Relaxed surfaces of Zr4AlC2 (Cmcm)

Miller indices refer to the conventional cell with roughly a = 3.4 Å, b = 11.4 Å, c = 12.0 Å. A slab's termination, or an adsorbate's site, needn't be the most stable one. Unless it was free, the lattice is the bulk crystal's, which may come from another functional.

A (012) slab (8 Al, 16 C and 32 Zr atoms), relaxed in r2SCAN with the first 19 atoms held:
56
Lattice="3.4246 0 0 0 25.8007 0 0 0 26.0418" pbc="T T F"
Zr 0 7.779 11.005
Zr 0 11.815 11.161
Al 1.712 25.015 11.318
C 0 21.467 12.031
C 1.712 18.5 12.093
Al 0 14.951 12.806
Zr 1.712 2.352 12.963
Zr 1.712 6.387 13.12
Zr 0 19.509 13.236
C 0 7.901 13.3
Zr 1.712 9.613 13.389
Zr 1.712 22.513 13.389
C 0 11.324 13.477
Zr 0 25.516 13.541
Zr 1.712 12.838 13.657
Zr 1.712 16.874 13.814
Al 0 4.274 13.971
C 1.712 0.725 14.684
C 0 23.559 14.746
Al 0 4.839 7.566
Zr 1.712 18.013 7.802
Zr 1.712 22.239 7.768
C 0 23.627 7.976
Zr 0 15.383 8.186
C 0 1.111 8.255
Zr 1.712 2.676 8.284
Zr 1.712 25.286 8.324
Zr 1.712 12.479 8.42
Al 0 20.041 8.649
Zr 1.712 6.731 8.696
C 1.712 16.431 9.31
C 0 13.429 9.426
Al 1.712 9.84 9.825
Zr 0 23.052 10.322
Zr 0 1.351 10.489
C 1.712 2.845 10.595
Zr 1.712 14.534 10.59
Zr 0 4.531 10.734
Zr 0 17.472 10.724
C 1.712 6.243 10.84
Zr 1.712 20.449 10.874
Al 1.712 19.945 15.465
Zr 0 7.416 15.594
Zr 0 11.499 15.828
Zr 0 14.688 15.809
Zr 0 1.796 15.882
C 1.712 13.054 15.884
Zr 1.712 24.601 15.914
Zr 1.712 4.772 16.172
C 1.712 16.345 16.159
Zr 0 17.737 16.349
Zr 0 21.996 16.288
Al 1.712 9.374 16.602
C 0 5.376 17.296
C 1.712 2.77 17.356
Zr 0 3.641 18.438
